Relaxed crystal structures

MgGaAt5 (P-3m1), relaxed in r2SCAN+rVV10:
{"group": "P-3m1", "cell": {"a": 8.414, "c": 10.97}, "sites": [["Mg", "2d", "1/3", "2/3", 0.1371], ["Ga", "2c", 0, 0, 0.2502], ["At", "1a", 0, 0, 0], ["At", "3e", 0.5, 0, 0], ["At", "6i", 0.1729, 0.8271, 0.3341]]}

MgGaAt5 (P-1), relaxed in r2SCAN+rVV10:
{"group": "P-1", "cell": {"a": 7.555, "b": 7.414, "c": 11.323, "alpha": 77.36, "beta": 70.38, "gamma": 99.41}, "sites": [["Mg", "2i", 0.8696, -0.0248, 0.191], ["Ga", "2i", 0.4097, 0.3539, 0.3261], ["At", "2i", 0.9092, 0.2477, 0.9513], ["At", "2i", 0.9007, 0.7537, 0.4444], ["At", "2i", 0.7168, 0.2437, 0.3528], ["At", "2i", 0.4715, 0.7393, 0.2491], ["At", "2i", 0.3079, 0.2336, 0.1479]]}

MgGaAt5 (C2/m), relaxed in r2SCAN+rVV10:
{"group": "C2/m", "cell": {"a": 7.421, "b": 12.94, "c": 35.695, "beta": 88.44}, "sites": [["Mg", "4i", 0.5106, 0, 0.401], ["Mg", "8j", 0.5098, 0.3341, 0.401], ["Ga", "4i", 0.2025, 0, 0.9691], ["Ga", "4i", 0.8977, 0, 0.171], ["Ga", "4i", 0.4912, 0, 0.2328], ["At", "4i", 0.1599, 0, 0.0464], ["At", "8j", 0.356, 0.1703, 0.9463], ["At", "4i", 0.854, 0, 0.2489], ["At", "4i", 0.5366, 0, 0.1553], ["At", "8j", 0.0514, 0.1699, 0.1481], ["At", "8j", 0.3403, 0.172, 0.254], ["At", "4i", 0.1812, 0, 0.3525], ["At", "8j", 0.1838, 0.334, 0.352], ["At", "4i", 0.8366, 0, 0.4502], ["At", "8j", 0.8378, 0.333, 0.4496]]}

MgGaAt5 (I-4), relaxed in r2SCAN+rVV10:
{"group": "I-4", "cell": {"a": 13.695, "c": 12.055}, "sites": [["Mg", "8g", 0.0518, 0.147, 0.1172], ["Ga", "8g", 0.3942, 0.194, -0.0011], ["At", "8g", 0.0504, 0.1467, 0.8707], ["At", "8g", 0.2449, 0.2546, 0.1278], ["At", "8g", 0.3484, 0.0452, 0.8627], ["At", "8g", 0.4461, 0.3516, 0.8734], ["At", "8g", 0.5386, 0.1487, 0.1299]]}

MgGaAt5 (C2/m), relaxed in r2SCAN+rVV10:
{"group": "C2/m", "cell": {"a": 6.206, "b": 32.359, "c": 6.159, "beta": 90.84}, "sites": [["Mg", "4g", 0, 0.0541, 0], ["Ga", "4g", 0, 0.1653, 0], ["At", "4i", 0.2583, 0, 0.2589], ["At", "8j", 0.245, 0.1103, 0.7559], ["At", "8j", 0.259, 0.2054, 0.2608]]}

MgGaAt5 (P-1), relaxed in r2SCAN+rVV10:
{"group": "P-1", "cell": {"a": 7.359, "b": 8.529, "c": 10.764, "alpha": 90.02, "beta": 111.67, "gamma": 104.83}, "sites": [["Mg", "1a", 0, 0, 0], ["Mg", "1c", 0, 0.5, 0], ["Ga", "2i", 0.1294, 0.2754, 0.323], ["At", "2i", 0.7692, 0.1973, 0.0961], ["At", "2i", 0.7779, 0.7011, 0.0707], ["At", "2i", 0.3343, 0.0689, 0.293], ["At", "2i", 0.3258, 0.574, 0.29], ["At", "2i", 1.0399, 0.2566, 0.5338]]}

MgGaAt5 (C2/m), relaxed in r2SCAN+rVV10:
{"group": "C2/m", "cell": {"a": 7.259, "b": 21.212, "c": 7.326, "beta": 107.36}, "sites": [["Mg", "4g", 0, 0.1985, 0], ["Ga", "4g", 0, 0.406, 0], ["At", "4i", 0.738, 0, 0.2453], ["At", "8j", 0.7438, 0.1966, 0.2495], ["At", "8j", 0.76, 0.3982, 0.2387]]}

GaAt3 (C2/m), relaxed in r2SCAN+rVV10:
{"group": "C2/m", "cell": {"a": 7.439, "b": 13.084, "c": 7.463, "beta": 106.18}, "sites": [["Ga", "4i", 0.1553, 0, 0.8459], ["At", "4i", 0.2302, 0, 0.2309], ["At", "8j", 0.2734, 0.1689, 0.7331]]}

MgGaAt5 (P-1), relaxed in r2SCAN+rVV10:
{"group": "P-1", "cell": {"a": 7.447, "b": 7.45, "c": 35.561, "alpha": 89.82, "beta": 90.38, "gamma": 119.94}, "sites": [["Mg", "2i", 0.4955, -0.0018, 0.4008], ["Mg", "2i", 0.8303, 0.6664, 0.4008], ["Mg", "2i", 0.1635, 0.3346, 0.4008], ["Ga", "2i", 0.1971, 0.001, 0.9691], ["Ga", "2i", 0.1843, 0.665, 0.1697], ["Ga", "2i", 0.789, 0.6638, 0.2316], ["At", "2i", 0.1686, 0.0064, 0.0477], ["At", "2i", 0.5069, 0.3477, 0.9461], ["At", "2i", 0.1857, 0.6591, 0.95], ["At", "2i", 0.1518, 0.6644, 0.2482], ["At", "2i", 0.8188, 0.6589, 0.1531], ["At", "2i", 0.4963, 0.0127, 0.1477], ["At", "2i", 0.1686, 0.3226, 0.1494], ["At", "2i", 0.4706, 0.3208, 0.2536], ["At", "2i", 0.8106, 0.0079, 0.2521], ["At", "2i", 0.1619, -0.0015, 0.3517], ["At", "2i", 0.4933, 0.6666, 0.3521], ["At", "2i", 0.8301, 0.3339, 0.3517], ["At", "2i", 0.8321, 0.0001, 0.4496], ["At", "2i", 0.1642, 0.6666, 0.4501], ["At", "2i", 0.4982, 0.3327, 0.4496]]}

MgGaAt5 (C2/m), relaxed in r2SCAN+rVV10:
{"group": "C2/m", "cell": {"a": 22.349, "b": 4.262, "c": 35.35, "beta": 89.77}, "sites": [["Mg", "4i", 0.0003, 0, 0.4], ["Mg", "4i", 0.3352, 0, 0.4001], ["Mg", "4i", 0.6674, 0, 0.3996], ["Ga", "4i", 0.1211, 0, 0.021], ["Ga", "4i", 0.349, 0, 0.2208], ["Ga", "4i", 0.1058, 0, 0.1776], ["At", "4i", 0.5546, 0, 0.0502], ["At", "4i", 0.2265, 0, 0.0516], ["At", "4i", 0.8884, 0, 0.0528], ["At", "4i", 0.7803, 0, 0.249], ["At", "4i", 0.4533, 0, 0.2515], ["At", "4i", 0.1161, 0, 0.2512], ["At", "4i", 0.672, 0, 0.1482], ["At", "4i", 1.0003, 0, 0.1473], ["At", "4i", 0.3379, 0, 0.1471], ["At", "4i", 0.2236, 0, 0.35], ["At", "4i", 0.5567, 0, 0.3502], ["At", "4i", 0.8902, 0, 0.351], ["At", "4i", 0.1118, 0, 0.449], ["At", "4i", 0.4454, 0, 0.4499], ["At", "4i", 0.7779, 0, 0.4492]]}

MgGaAt5 (P21/m), relaxed in r2SCAN+rVV10:
{"group": "P2_1/m", "cell": {"a": 7.468, "b": 12.932, "c": 17.675, "beta": 90.16}, "sites": [["Mg", "2e", 0.2482, 0.25, 0.0029], ["Mg", "4f", 0.2469, 0.5838, 0.9988], ["Ga", "2e", 0.933, 0.25, 0.4498], ["Ga", "4f", 0.2233, 0.5789, 0.3419], ["At", "2e", 0.2567, 0.25, 0.5023], ["At", "2e", 0.5805, 0.25, 0.7028], ["At", "2e", 0.5848, 0.25, 0.1013], ["At", "2e", 0.8866, 0.25, 0.3036], ["At", "2e", 0.9162, 0.25, 0.9033], ["At", "4f", 0.0837, 0.0829, 0.0997], ["At", "4f", 0.1056, 0.0823, 0.7032], ["At", "4f", 0.256, 0.5806, 0.4982], ["At", "4f", 0.4165, 0.0851, 0.9037], ["At", "4f", 0.4257, 0.0761, 0.3019]]}
